Relaxed structures from a DFT study of an adlayer of Cp on N-terminated ε-TaN(10-11)

They can include metastable forms and reference structures, such as a clean host or a free molecule. Learned potentials proposed many of the starting structures, and made any amorphous part.

A slab (C35H35N84Ta84), relaxed in rev-vdW-DF2 with the first 98 atoms held:
238
Lattice="14.9646 0 0 -5.2147 13.088 0 0 0 27.5" pbc="T T F"
N 11.251 1.442 6
N 1.955 3.312 6
N 7.623 5.182 6
N -1.673 7.051 6
N 3.996 8.921 6
N 9.664 10.791 6
N 0.368 12.661 6
Ta 7.607 0.112 6.553
Ta 13.276 1.981 6.553
Ta 3.98 3.851 6.553
Ta 9.648 5.721 6.553
Ta 0.352 7.59 6.553
Ta 6.02 9.46 6.553
Ta -3.276 11.33 6.553
N 3.023 0.073 6.961
Ta 1.599 1.541 6.961
N 8.692 1.943 6.961
Ta 7.267 3.411 6.961
N -0.604 3.812 6.961
Ta -2.029 5.281 6.961
N 5.064 5.682 6.961
Ta 3.64 7.15 6.961
N 10.732 7.552 6.961
Ta 9.308 9.02 6.961
N 1.436 9.422 6.961
Ta 0.012 10.89 6.961
N 7.105 11.291 6.961
Ta 5.68 12.76 6.961
Ta 4.886 1.101 7.369
Ta 10.555 2.971 7.369
Ta 1.259 4.841 7.369
Ta 6.927 6.711 7.369
Ta -2.369 8.58 7.369
Ta 3.3 10.45 7.369
Ta 8.968 12.32 7.369
N -0.182 1.239 7.922
N 5.487 3.109 7.922
N 11.155 4.979 7.922
N 1.859 6.848 7.922
N 7.527 8.718 7.922
N -1.769 10.588 7.922
N 3.9 12.457 7.922
N 6.716 0.673 8.447
N 12.385 2.542 8.447
N 3.089 4.412 8.447
N 8.757 6.282 8.447
N -0.539 8.151 8.447
N 5.129 10.021 8.447
N -4.167 11.891 8.447
Ta 8.741 1.212 9
Ta -0.555 3.081 9
Ta 5.113 4.951 9
Ta 10.782 6.821 9
Ta 1.486 8.69 9
Ta 7.154 10.56 9
Ta -2.142 12.43 9
Ta 12.029 0.772 9.408
N 4.157 1.173 9.408
Ta 2.733 2.641 9.408
N 9.826 3.043 9.408
Ta 8.401 4.511 9.408
N 0.529 4.912 9.408
Ta -0.895 6.381 9.408
N 6.198 6.782 9.408
Ta 4.773 8.251 9.408
N -3.098 8.652 9.408
Ta 10.442 10.12 9.408
N 2.57 10.521 9.408
Ta 1.146 11.99 9.408
N 8.239 12.391 9.408
Ta 0.352 0.332 9.816
Ta 6.02 2.201 9.816
Ta 11.689 4.071 9.816
Ta 2.393 5.941 9.816
Ta 8.061 7.811 9.816
Ta -1.235 9.68 9.816
Ta 4.433 11.55 9.816
N 10.248 0.469 10.369
N 0.952 2.339 10.369
N 6.62 4.209 10.369
N 12.289 6.078 10.369
N 2.993 7.948 10.369
N 8.661 9.818 10.369
N -0.635 11.688 10.369
N 7.85 1.772 10.894
N -1.446 3.642 10.894
N 4.223 5.512 10.894
N 9.891 7.382 10.894
N 0.595 9.251 10.894
N 6.263 11.121 10.894
N -3.033 12.991 10.894
Ta 4.206 0.442 11.447
Ta 9.875 2.312 11.447
Ta 0.579 4.181 11.447
Ta 6.247 6.051 11.447
Ta -3.049 7.921 11.447
Ta 2.619 9.79 11.447
Ta 8.288 11.66 11.447
N 14.595 0.395 11.84
Ta 13.17 1.864 11.834
N 5.299 2.265 11.84
Ta 3.873 3.734 11.835
N 10.967 4.135 11.84
Ta 9.541 5.603 11.835
N 1.671 6.005 11.84
Ta 0.246 7.473 11.834
N 7.34 7.874 11.841
Ta 5.914 9.343 11.835
N -1.957 9.744 11.84
Ta -3.382 11.213 11.835
N 3.712 11.614 11.84
Ta 2.286 13.082 11.834
Ta 1.496 1.443 12.272
Ta 7.164 3.313 12.271
Ta 12.832 5.183 12.271
Ta 3.536 7.053 12.272
Ta 9.205 8.922 12.272
Ta -0.092 10.791 12.271
Ta 5.577 12.662 12.271
N 11.401 1.554 12.83
N 2.105 3.424 12.831
N 7.772 5.293 12.83
N -1.524 7.163 12.83
N 4.145 9.033 12.831
N 9.813 10.902 12.831
N 0.517 12.772 12.83
N 3.33 0.989 13.397
N 8.998 2.858 13.397
N -0.297 4.729 13.397
N 5.371 6.598 13.397
N 11.039 8.467 13.397
N 1.743 10.337 13.398
N 7.412 12.208 13.397
Ta 5.438 1.546 13.879
Ta 11.106 3.417 13.878
Ta 1.811 5.287 13.878
Ta 7.479 7.155 13.879
Ta -1.818 9.025 13.878
Ta 3.852 10.896 13.878
Ta 9.52 12.765 13.879
Ta 8.589 1.025 14.179
Ta -0.706 2.896 14.177
Ta 4.963 4.765 14.178
Ta 10.63 6.634 14.179
Ta 1.334 8.504 14.178
Ta 7.004 10.375 14.177
Ta -2.293 12.244 14.178
N 0.728 1.518 14.255
N 6.395 3.386 14.254
N 12.063 5.257 14.254
N 2.769 7.128 14.255
N 8.436 8.996 14.255
N -0.861 10.866 14.254
N 4.809 12.737 14.255
Ta 11.92 0.676 14.833
Ta 2.625 2.546 14.833
Ta 8.29 4.413 14.834
Ta -1.007 6.283 14.833
Ta 4.666 8.156 14.833
Ta 10.332 10.024 14.833
Ta 1.033 11.891 14.834
N 6.839 0.739 15.076
N 12.509 2.612 15.075
N 3.212 4.483 15.076
N 8.88 6.348 15.077
N -0.416 8.219 15.075
N 5.254 10.092 15.076
N -4.043 11.959 15.077
H 8.865 1.552 16.44
H -0.391 3.425 16.435
H 5.236 5.3 16.436
H 10.878 7.166 16.44
H 1.638 9.03 16.438
H 7.298 10.909 16.435
H -2.041 12.779 16.438
C 3.014 0.762 16.547
H 5.132 1.5 16.537
C 8.689 2.621 16.547
H 10.795 3.388 16.549
C -0.588 4.491 16.547
C 5.066 6.37 16.546
H 7.179 7.123 16.536
C 10.718 8.237 16.547
H -2.13 8.977 16.542
C 1.446 10.097 16.547
C 7.116 11.976 16.547
H 9.22 12.751 16.54
C 4.074 1.732 16.641
C 9.735 3.606 16.648
H 1.507 5.29 16.552
C 0.443 5.492 16.647
C 6.12 7.348 16.639
C -3.187 9.208 16.644
H 3.543 10.89 16.554
C 2.48 11.095 16.65
C 8.159 12.965 16.641
H 6.507 2.738 16.933
C 7.475 3.221 16.942
H 12.194 4.574 16.923
C -1.81 5.072 16.937
H 2.888 6.502 16.948
C 3.859 6.978 16.949
H 8.539 8.383 16.946
C 9.514 8.853 16.948
H -0.737 10.187 16.922
C 0.225 10.682 16.937
H 4.936 12.086 16.939
C 5.902 12.572 16.945
H 0.836 0.909 16.951
C 1.811 1.379 16.95
C 12.777 1.048 17.171
C 3.499 2.912 17.173
C 9.14 4.778 17.177
C -0.17 6.656 17.174
C 5.536 8.525 17.171
C -3.764 10.388 17.176
C 1.869 12.26 17.176
C 11.384 0.821 17.32
C 2.104 2.709 17.329
C 7.746 4.556 17.321
C -1.562 6.413 17.313
C 4.142 8.312 17.326
C 9.805 10.183 17.328
C 0.477 12.021 17.314
H 7.58 0.11 17.404
H 13.282 1.982 17.392
H 4.021 3.837 17.393
H 9.648 5.709 17.402
H 0.323 7.595 17.4
H 6.051 9.453 17.391
H -3.244 11.313 17.397
H 10.665 1.528 17.718
H 1.399 3.43 17.727
H 7.029 5.265 17.716
H -2.292 7.11 17.707
H 3.431 9.027 17.724
H 9.098 10.903 17.724
H -0.251 12.721 17.708

A slab (C35H35N84Ta84), relaxed in rev-vdW-DF2 with the first 98 atoms held:
238
Lattice="14.9646 0 0 -5.2147 13.088 0 0 0 27.5" pbc="T T F"
N 11.251 1.442 6
N 1.955 3.312 6
N 7.623 5.182 6
N -1.673 7.051 6
N 3.996 8.921 6
N 9.664 10.791 6
N 0.368 12.661 6
Ta 7.607 0.112 6.553
Ta 13.276 1.981 6.553
Ta 3.98 3.851 6.553
Ta 9.648 5.721 6.553
Ta 0.352 7.59 6.553
Ta 6.02 9.46 6.553
Ta -3.276 11.33 6.553
N 3.023 0.073 6.961
Ta 1.599 1.541 6.961
N 8.692 1.943 6.961
Ta 7.267 3.411 6.961
N -0.604 3.812 6.961
Ta -2.029 5.281 6.961
N 5.064 5.682 6.961
Ta 3.64 7.15 6.961
N 10.732 7.552 6.961
Ta 9.308 9.02 6.961
N 1.436 9.422 6.961
Ta 0.012 10.89 6.961
N 7.105 11.291 6.961
Ta 5.68 12.76 6.961
Ta 4.886 1.101 7.369
Ta 10.555 2.971 7.369
Ta 1.259 4.841 7.369
Ta 6.927 6.711 7.369
Ta -2.369 8.58 7.369
Ta 3.3 10.45 7.369
Ta 8.968 12.32 7.369
N -0.182 1.239 7.922
N 5.487 3.109 7.922
N 11.155 4.979 7.922
N 1.859 6.848 7.922
N 7.527 8.718 7.922
N -1.769 10.588 7.922
N 3.9 12.457 7.922
N 6.716 0.673 8.447
N 12.385 2.542 8.447
N 3.089 4.412 8.447
N 8.757 6.282 8.447
N -0.539 8.151 8.447
N 5.129 10.021 8.447
N -4.167 11.891 8.447
Ta 8.741 1.212 9
Ta -0.555 3.081 9
Ta 5.113 4.951 9
Ta 10.782 6.821 9
Ta 1.486 8.69 9
Ta 7.154 10.56 9
Ta -2.142 12.43 9
Ta 12.029 0.772 9.408
N 4.157 1.173 9.408
Ta 2.733 2.641 9.408
N 9.826 3.043 9.408
Ta 8.401 4.511 9.408
N 0.529 4.912 9.408
Ta -0.895 6.381 9.408
N 6.198 6.782 9.408
Ta 4.773 8.251 9.408
N -3.098 8.652 9.408
Ta 10.442 10.12 9.408
N 2.57 10.521 9.408
Ta 1.146 11.99 9.408
N 8.239 12.391 9.408
Ta 0.352 0.332 9.816
Ta 6.02 2.201 9.816
Ta 11.689 4.071 9.816
Ta 2.393 5.941 9.816
Ta 8.061 7.811 9.816
Ta -1.235 9.68 9.816
Ta 4.433 11.55 9.816
N 10.248 0.469 10.369
N 0.952 2.339 10.369
N 6.62 4.209 10.369
N 12.289 6.078 10.369
N 2.993 7.948 10.369
N 8.661 9.818 10.369
N -0.635 11.688 10.369
N 7.85 1.772 10.894
N -1.446 3.642 10.894
N 4.223 5.512 10.894
N 9.891 7.382 10.894
N 0.595 9.251 10.894
N 6.263 11.121 10.894
N -3.033 12.991 10.894
Ta 4.206 0.442 11.447
Ta 9.875 2.312 11.447
Ta 0.579 4.181 11.447
Ta 6.247 6.051 11.447
Ta -3.049 7.921 11.447
Ta 2.619 9.79 11.447
Ta 8.288 11.66 11.447
N 14.595 0.395 11.841
Ta 13.17 1.864 11.835
N 5.299 2.265 11.84
Ta 3.873 3.734 11.835
N 10.967 4.135 11.84
Ta 9.541 5.603 11.834
N 1.671 6.005 11.84
Ta 0.246 7.473 11.835
N 7.34 7.874 11.841
Ta 5.914 9.343 11.835
N -1.957 9.744 11.84
Ta -3.382 11.213 11.835
N 3.712 11.614 11.84
Ta 2.286 13.082 11.834
Ta 1.496 1.443 12.272
Ta 7.164 3.313 12.271
Ta 12.832 5.183 12.271
Ta 3.536 7.053 12.272
Ta 9.205 8.922 12.271
Ta -0.092 10.792 12.271
Ta 5.577 12.662 12.272
N 11.401 1.555 12.831
N 2.104 3.424 12.831
N 7.772 5.293 12.83
N -1.523 7.163 12.83
N 4.145 9.033 12.831
N 9.813 10.902 12.83
N 0.517 12.772 12.83
N 3.33 0.989 13.398
N 8.998 2.859 13.398
N -0.297 4.729 13.397
N 5.371 6.598 13.398
N 11.039 8.467 13.398
N 1.743 10.338 13.397
N 7.412 12.208 13.397
Ta 5.437 1.546 13.878
Ta 11.107 3.418 13.878
Ta 1.811 5.287 13.879
Ta 7.478 7.155 13.879
Ta -1.818 9.026 13.878
Ta 3.852 10.897 13.878
Ta 9.519 12.765 13.879
Ta 8.589 1.025 14.178
Ta -0.706 2.896 14.177
Ta 4.962 4.765 14.178
Ta 10.629 6.634 14.179
Ta 1.335 8.505 14.177
Ta 7.003 10.375 14.178
Ta -2.295 12.243 14.179
N 0.727 1.517 14.255
N 6.394 3.387 14.254
N 12.064 5.258 14.255
N 2.768 7.128 14.255
N 8.435 8.996 14.254
N -0.861 10.866 14.254
N 4.809 12.737 14.255
Ta 11.921 0.677 14.833
Ta 2.622 2.545 14.834
Ta 8.288 4.413 14.834
Ta -1.005 6.286 14.833
Ta 4.665 8.156 14.833
Ta 10.329 10.022 14.834
Ta 1.034 11.893 14.833
N 6.839 0.741 15.075
N 12.509 2.614 15.076
N 3.212 4.481 15.077
N 8.879 6.348 15.076
N -0.416 8.222 15.075
N 5.253 10.092 15.076
N -4.045 11.957 15.077
H 8.894 1.552 16.438
H -0.411 3.431 16.436
H 5.209 5.302 16.439
H 10.908 7.162 16.44
H 1.644 9.035 16.436
H 7.272 10.912 16.437
H -2.045 12.776 16.441
C 3.008 0.759 16.549
H 5.124 1.5 16.544
C 8.7 2.618 16.547
C -0.594 4.498 16.547
H 1.51 5.274 16.542
C 5.051 6.374 16.548
H 7.17 7.107 16.538
C 10.729 8.23 16.548
C 1.45 10.101 16.547
C 7.104 11.982 16.547
H 9.218 12.733 16.538
C 4.067 1.731 16.646
H 10.797 3.413 16.556
C 0.448 5.487 16.642
C 6.113 7.342 16.642
H -2.131 9.001 16.552
C -3.191 9.217 16.65
H 3.547 10.897 16.551
C 2.483 11.1 16.647
C 8.159 12.958 16.64
C 9.733 3.617 16.651
H 0.828 0.905 16.946
C 1.804 1.375 16.949
H 6.517 2.706 16.92
C 7.478 3.202 16.936
H 12.189 4.606 16.938
C -1.809 5.093 16.944
H 8.546 8.343 16.93
C 9.514 8.828 16.941
H -0.733 10.189 16.924
C 0.229 10.685 16.938
H 4.925 12.117 16.949
C 5.898 12.592 16.95
H 2.873 6.526 16.952
C 3.849 6.993 16.952
C 12.791 1.048 17.172
C 3.489 2.91 17.177
C 9.121 4.782 17.177
C -0.15 6.658 17.172
C 5.54 8.523 17.174
C -3.789 10.389 17.178
C 1.872 12.265 17.174
C 11.397 0.837 17.327
C 2.094 2.706 17.328
C 7.729 4.542 17.313
C -1.542 6.43 17.32
C 4.145 8.323 17.33
C 9.782 10.164 17.32
C 0.48 12.025 17.314
H 7.582 0.115 17.4
H 13.307 1.976 17.392
H 4.01 3.836 17.398
H 9.616 5.72 17.404
H 0.355 7.592 17.394
H 6.064 9.447 17.394
H -3.283 11.32 17.404
H 10.688 1.553 17.725
H 1.387 3.425 17.724
H 7 5.241 17.706
H -2.262 7.137 17.717
H 3.442 9.045 17.728
H 9.062 10.872 17.714
H -0.248 12.724 17.708

A slab (C40H40N84Ta84), relaxed in rev-vdW-DF2 with the first 98 atoms held:
248
Lattice="14.9646 0 0 -5.2147 13.088 0 0 0 27.5" pbc="T T F"
N 11.251 1.442 6
N 1.955 3.312 6
N 7.623 5.182 6
N -1.673 7.051 6
N 3.996 8.921 6
N 9.664 10.791 6
N 0.368 12.661 6
Ta 7.607 0.112 6.553
Ta 13.276 1.981 6.553
Ta 3.98 3.851 6.553
Ta 9.648 5.721 6.553
Ta 0.352 7.59 6.553
Ta 6.02 9.46 6.553
Ta -3.276 11.33 6.553
N 3.023 0.073 6.961
Ta 1.599 1.541 6.961
N 8.692 1.943 6.961
Ta 7.267 3.411 6.961
N -0.604 3.812 6.961
Ta -2.029 5.281 6.961
N 5.064 5.682 6.961
Ta 3.64 7.15 6.961
N 10.732 7.552 6.961
Ta 9.308 9.02 6.961
N 1.436 9.422 6.961
Ta 0.012 10.89 6.961
N 7.105 11.291 6.961
Ta 5.68 12.76 6.961
Ta 4.886 1.101 7.369
Ta 10.555 2.971 7.369
Ta 1.259 4.841 7.369
Ta 6.927 6.711 7.369
Ta -2.369 8.58 7.369
Ta 3.3 10.45 7.369
Ta 8.968 12.32 7.369
N -0.182 1.239 7.922
N 5.487 3.109 7.922
N 11.155 4.979 7.922
N 1.859 6.848 7.922
N 7.527 8.718 7.922
N -1.769 10.588 7.922
N 3.9 12.457 7.922
N 6.716 0.673 8.447
N 12.385 2.542 8.447
N 3.089 4.412 8.447
N 8.757 6.282 8.447
N -0.539 8.151 8.447
N 5.129 10.021 8.447
N -4.167 11.891 8.447
Ta 8.741 1.212 9
Ta -0.555 3.081 9
Ta 5.113 4.951 9
Ta 10.782 6.821 9
Ta 1.486 8.69 9
Ta 7.154 10.56 9
Ta -2.142 12.43 9
Ta 12.029 0.772 9.408
N 4.157 1.173 9.408
Ta 2.733 2.641 9.408
N 9.826 3.043 9.408
Ta 8.401 4.511 9.408
N 0.529 4.912 9.408
Ta -0.895 6.381 9.408
N 6.198 6.782 9.408
Ta 4.773 8.251 9.408
N -3.098 8.652 9.408
Ta 10.442 10.12 9.408
N 2.57 10.521 9.408
Ta 1.146 11.99 9.408
N 8.239 12.391 9.408
Ta 0.352 0.332 9.816
Ta 6.02 2.201 9.816
Ta 11.689 4.071 9.816
Ta 2.393 5.941 9.816
Ta 8.061 7.811 9.816
Ta -1.235 9.68 9.816
Ta 4.433 11.55 9.816
N 10.248 0.469 10.369
N 0.952 2.339 10.369
N 6.62 4.209 10.369
N 12.289 6.078 10.369
N 2.993 7.948 10.369
N 8.661 9.818 10.369
N -0.635 11.688 10.369
N 7.85 1.772 10.894
N -1.446 3.642 10.894
N 4.223 5.512 10.894
N 9.891 7.382 10.894
N 0.595 9.251 10.894
N 6.263 11.121 10.894
N -3.033 12.991 10.894
Ta 4.206 0.442 11.447
Ta 9.875 2.312 11.447
Ta 0.579 4.181 11.447
Ta 6.247 6.051 11.447
Ta -3.049 7.921 11.447
Ta 2.619 9.79 11.447
Ta 8.288 11.66 11.447
N 14.595 0.395 11.846
Ta 13.176 1.867 11.835
Ta 3.867 3.735 11.847
N 10.97 4.134 11.84
Ta 9.549 5.604 11.83
Ta 0.235 7.473 11.841
Ta 5.916 9.342 11.838
N -1.964 9.754 11.842
Ta -3.397 11.209 11.827
Ta 2.294 13.08 11.834
N 5.291 2.264 11.871
N 1.657 6.017 11.871
N 7.337 7.865 11.856
N 3.712 11.607 11.872
Ta 1.487 1.431 12.276
Ta 7.15 3.304 12.274
Ta 12.837 5.174 12.255
Ta 3.521 7.048 12.292
Ta 9.206 8.905 12.258
Ta -0.097 10.786 12.279
Ta 5.573 12.652 12.269
N 11.389 1.578 12.777
N 2.075 3.447 12.787
N 7.773 5.313 12.804
N -1.549 7.172 12.788
N 4.139 9.061 12.812
N 9.792 10.923 12.785
N 0.516 12.795 12.789
N 3.318 0.948 13.375
N 9 2.873 13.366
N -0.315 4.7 13.416
N 5.349 6.595 13.405
N 11.039 8.467 13.365
N 1.73 10.319 13.405
N 7.418 12.207 13.369
Ta 5.41 1.534 13.934
Ta 11.078 3.43 13.879
Ta 1.766 5.282 13.947
Ta 7.442 7.15 13.906
Ta -1.843 9.033 13.9
Ta 3.823 10.893 13.937
Ta 9.499 12.77 13.902
Ta 8.65 1.054 14.232
Ta -0.716 2.868 14.207
N 12.08 5.24 14.218
Ta 10.66 6.631 14.177
N 8.458 8.969 14.217
Ta 7.048 10.364 14.154
N 0.766 1.523 14.291
N 6.428 3.387 14.302
Ta 4.964 4.774 14.305
N 2.789 7.142 14.325
Ta 1.306 8.52 14.32
N -0.825 10.864 14.293
Ta -2.305 12.228 14.296
N 4.865 12.734 14.271
Ta 11.947 0.717 14.675
Ta 2.67 2.529 14.676
Ta 8.316 4.425 14.702
Ta -1.109 6.306 14.744
Ta 4.706 8.183 14.715
Ta 10.324 10.052 14.741
Ta 1.079 11.918 14.698
N 6.918 0.693 15.046
N 8.956 6.294 15.043
N 12.499 2.576 15.1
N 3.197 4.367 15.108
N -0.527 8.157 15.134
N 5.383 10.063 15.081
N -4.123 11.88 15.119
C 4.563 0.211 15.975
C 6.558 5.823 15.955
C 2.935 9.589 16.023
C 4.456 1.716 16.096
C 0.723 5.406 16.144
C 6.543 7.336 16.055
C 2.919 11.101 16.141
H 8.733 12.104 16.242
H 7.482 7.843 16.304
H 9.629 1.073 16.443
H 5.345 2.267 16.424
H 7.46 5.354 16.42
H 9.752 7.886 16.394
H 3.839 11.622 16.422
C 9.011 1.981 16.502
C 9.646 3.304 16.499
H 10.734 3.429 16.486
H -0.646 3.572 16.498
H 10.691 5.611 16.517
H -0.008 6.223 16.452
C 1.598 9.164 16.49
C -1.924 12.773 16.484
H 0.211 12.89 16.513
C 8.145 12.995 16.481
H -1.843 4.859 16.629
H 3.764 9.093 16.556
C 0.286 4.103 16.718
C 5.352 5.381 16.669
C 10.099 8.875 16.693
C 3.204 1.967 16.846
H -2.064 11.732 16.785
H 6.14 11.994 16.797
C -2.076 5.898 16.917
H 2.436 6.663 16.873
C 5.4 7.687 16.922
H 1.391 8.181 16.915
H -2.651 8.566 16.915
C 1.71 11.437 16.907
C 6.759 12.888 16.91
C 2.541 0.744 17.028
H 5.176 4.347 16.969
C 1.836 5.78 17.034
C 0.909 10.294 17.01
H -0.048 1.399 17.052
C -3.519 9.204 17.06
C 13.913 1.018 17.209
C 11.457 6.016 17.17
H 8.156 9.9 17.19
C 9.245 9.893 17.229
C 8.808 4.133 17.314
C 4.767 6.483 17.302
C 7.894 2.044 17.391
H 3.033 2.872 17.417
H 5.409 8.582 17.547
H -0.07 10.241 17.49
H 1.626 12.316 17.54
H 1.597 0.603 17.551
H 7.217 1.22 17.602
H 9.071 5.131 17.653
C 11.747 0.841 17.85
C 7.763 3.338 17.866
C 1.012 3.824 17.851
C -3.585 10.337 17.914
C 12.938 1.577 18.027
C 1.978 4.861 18.042
C 10.049 10.758 18.013
H 3.985 6.43 18.051
C -1.455 6.377 18.16
H 10.805 1.038 18.359
H -0.388 6.392 18.384
C 11.245 6.556 18.415
H -2.74 10.794 18.425
H 0.876 2.96 18.5
H 6.985 3.706 18.534
H 13.042 2.475 18.636
H 9.688 11.625 18.565
H 2.715 4.887 18.846
H 10.282 6.792 18.869
C -2.439 6.798 19.021
H -2.282 7.243 20.003

A slab (C40H40N84Ta84), relaxed in rev-vdW-DF2 with the first 98 atoms held:
248
Lattice="14.9646 0 0 -5.2147 13.088 0 0 0 27.5" pbc="T T F"
N 11.251 1.442 6
N 1.955 3.312 6
N 7.623 5.182 6
N -1.673 7.051 6
N 3.996 8.921 6
N 9.664 10.791 6
N 0.368 12.661 6
Ta 7.607 0.112 6.553
Ta 13.276 1.981 6.553
Ta 3.98 3.851 6.553
Ta 9.648 5.721 6.553
Ta 0.352 7.59 6.553
Ta 6.02 9.46 6.553
Ta -3.276 11.33 6.553
N 3.023 0.073 6.961
Ta 1.599 1.541 6.961
N 8.692 1.943 6.961
Ta 7.267 3.411 6.961
N -0.604 3.812 6.961
Ta -2.029 5.281 6.961
N 5.064 5.682 6.961
Ta 3.64 7.15 6.961
N 10.732 7.552 6.961
Ta 9.308 9.02 6.961
N 1.436 9.422 6.961
Ta 0.012 10.89 6.961
N 7.105 11.291 6.961
Ta 5.68 12.76 6.961
Ta 4.886 1.101 7.369
Ta 10.555 2.971 7.369
Ta 1.259 4.841 7.369
Ta 6.927 6.711 7.369
Ta -2.369 8.58 7.369
Ta 3.3 10.45 7.369
Ta 8.968 12.32 7.369
N -0.182 1.239 7.922
N 5.487 3.109 7.922
N 11.155 4.979 7.922
N 1.859 6.848 7.922
N 7.527 8.718 7.922
N -1.769 10.588 7.922
N 3.9 12.457 7.922
N 6.716 0.673 8.447
N 12.385 2.542 8.447
N 3.089 4.412 8.447
N 8.757 6.282 8.447
N -0.539 8.151 8.447
N 5.129 10.021 8.447
N -4.167 11.891 8.447
Ta 8.741 1.212 9
Ta -0.555 3.081 9
Ta 5.113 4.951 9
Ta 10.782 6.821 9
Ta 1.486 8.69 9
Ta 7.154 10.56 9
Ta -2.142 12.43 9
Ta 12.029 0.772 9.408
N 4.157 1.173 9.408
Ta 2.733 2.641 9.408
N 9.826 3.043 9.408
Ta 8.401 4.511 9.408
N 0.529 4.912 9.408
Ta -0.895 6.381 9.408
N 6.198 6.782 9.408
Ta 4.773 8.251 9.408
N -3.098 8.652 9.408
Ta 10.442 10.12 9.408
N 2.57 10.521 9.408
Ta 1.146 11.99 9.408
N 8.239 12.391 9.408
Ta 0.352 0.332 9.816
Ta 6.02 2.201 9.816
Ta 11.689 4.071 9.816
Ta 2.393 5.941 9.816
Ta 8.061 7.811 9.816
Ta -1.235 9.68 9.816
Ta 4.433 11.55 9.816
N 10.248 0.469 10.369
N 0.952 2.339 10.369
N 6.62 4.209 10.369
N 12.289 6.078 10.369
N 2.993 7.948 10.369
N 8.661 9.818 10.369
N -0.635 11.688 10.369
N 7.85 1.772 10.894
N -1.446 3.642 10.894
N 4.223 5.512 10.894
N 9.891 7.382 10.894
N 0.595 9.251 10.894
N 6.263 11.121 10.894
N -3.033 12.991 10.894
Ta 4.206 0.442 11.447
Ta 9.875 2.312 11.447
Ta 0.579 4.181 11.447
Ta 6.247 6.051 11.447
Ta -3.049 7.921 11.447
Ta 2.619 9.79 11.447
Ta 8.288 11.66 11.447
N 14.591 0.398 11.841
Ta 13.167 1.866 11.841
Ta 3.876 3.731 11.836
N 10.962 4.135 11.836
Ta 9.536 5.603 11.833
Ta 0.234 7.474 11.841
Ta 5.924 9.339 11.835
N -1.964 9.755 11.844
Ta -3.396 11.209 11.824
Ta 2.299 13.081 11.837
N 5.303 2.256 11.868
N 1.656 6.017 11.87
N 7.338 7.858 11.856
N 3.719 11.606 11.864
Ta 1.489 1.433 12.268
Ta 7.168 3.303 12.273
Ta 12.832 5.185 12.258
Ta 3.517 7.046 12.277
Ta 9.196 8.902 12.265
Ta -0.099 10.785 12.278
Ta 5.585 12.653 12.279
N 11.401 1.558 12.839
N 2.079 3.45 12.789
N 7.771 5.297 12.834
N -1.547 7.179 12.794
N 4.138 9.059 12.792
N 9.787 10.919 12.768
N 0.516 12.792 12.795
N 3.318 0.962 13.367
N 9.012 2.866 13.405
N -0.315 4.712 13.417
N 5.351 6.591 13.406
N 11.028 8.462 13.358
N 1.727 10.324 13.399
N 7.425 12.207 13.4
Ta 5.41 1.524 13.927
Ta 11.118 3.435 13.873
Ta 7.448 7.133 13.918
Ta -1.852 9.038 13.901
Ta 3.821 10.886 13.918
Ta 9.506 12.765 13.889
Ta 1.771 5.283 13.956
Ta 8.65 1.018 14.162
Ta -0.709 2.873 14.18
N 6.407 3.366 14.23
Ta 4.959 4.732 14.171
N 12.069 5.268 14.228
Ta 10.621 6.634 14.189
Ta 7.033 10.363 14.174
N 0.757 1.517 14.284
N 2.772 7.146 14.3
Ta 1.302 8.522 14.308
N 8.46 8.976 14.26
N -0.831 10.873 14.298
Ta -2.305 12.24 14.286
N 4.857 12.717 14.251
Ta 2.655 2.527 14.659
Ta 4.647 8.179 14.687
Ta 10.342 10.056 14.71
Ta 1.072 11.905 14.696
Ta -1.094 6.322 14.752
Ta 11.967 0.687 14.855
Ta 8.276 4.381 14.861
N 6.956 0.693 15.053
N 12.517 2.649 15.084
N 3.281 4.399 15.087
N 8.916 6.313 15.072
N -0.52 8.166 15.131
N 5.327 10.038 15.053
N -4.127 11.882 15.12
H 6.86 6.431 15.888
C 4.503 0.311 16.01
C 2.914 9.589 16.027
C 4.433 1.821 16.076
C 2.909 11.1 16.109
C 0.827 5.463 16.177
C 6.293 7.35 16.21
H 5.297 2.425 16.33
H 3.848 11.603 16.337
H 0.074 6.276 16.444
C -2.075 12.98 16.396
H 9.358 1.675 16.48
H -0.524 3.641 16.54
H 10.718 6.019 16.543
H 4.439 6.064 16.526
C 1.573 9.205 16.501
H 9.192 12.396 16.515
H 9.731 8.27 16.595
H -2.586 8.524 16.574
H 3.749 9.103 16.567
H 6.824 11.029 16.569
C 6.961 12.106 16.642
C 8.202 12.828 16.646
H 0.078 12.945 16.616
C 8.91 2.653 16.651
H -1.889 4.895 16.656
H 6.805 2.146 16.789
C 3.217 2.155 16.837
C 9.647 3.865 16.842
C 0.382 4.189 16.808
C 4.999 6.969 16.788
C 10.245 9.205 16.841
H -2.284 11.975 16.779
C 2.426 1.011 16.916
C 7.556 2.915 16.873
H 10.729 3.963 16.867
C -2.022 5.954 16.946
H 2.53 6.767 16.922
H 1.324 8.223 16.904
C -3.277 9.305 16.879
C 1.723 11.484 16.887
H 7.833 8.755 17.016
C 0.906 10.352 17.01
C 13.145 1.038 17.14
C 1.929 5.881 17.079
C 5.943 13.001 17.083
C 7.403 4.293 17.187
C 8.708 4.855 17.237
C 11.539 6.256 17.213
C 6.88 8.263 17.164
H 4.899 12.753 17.243
H 13.874 1.833 17.256
H 3.069 3.105 17.334
H 1.429 0.953 17.354
C 11.764 1.149 17.401
H 6.479 4.796 17.466
H 8.929 5.879 17.511
H -0.071 10.318 17.489
H 1.654 12.394 17.48
H 11.261 2.038 17.765
C 9.736 10.171 17.776
C -2.96 10.294 17.841
C 1.088 3.953 17.958
C 4.868 7.639 18.025
H 8.688 10.353 18.004
C 2.06 5 18.118
C -1.341 6.368 18.186
C 6.014 8.443 18.235
H -1.957 10.536 18.189
H -0.283 6.247 18.41
C -4.149 10.83 18.371
C 11.401 6.827 18.452
H 0.947 3.111 18.637
H 4.016 7.554 18.701
H 2.789 5.07 18.926
H 10.479 7.2 18.9
C -2.259 6.91 19.05
H 6.173 9.108 19.083
H -4.219 11.624 19.113
H -2.042 7.331 20.031
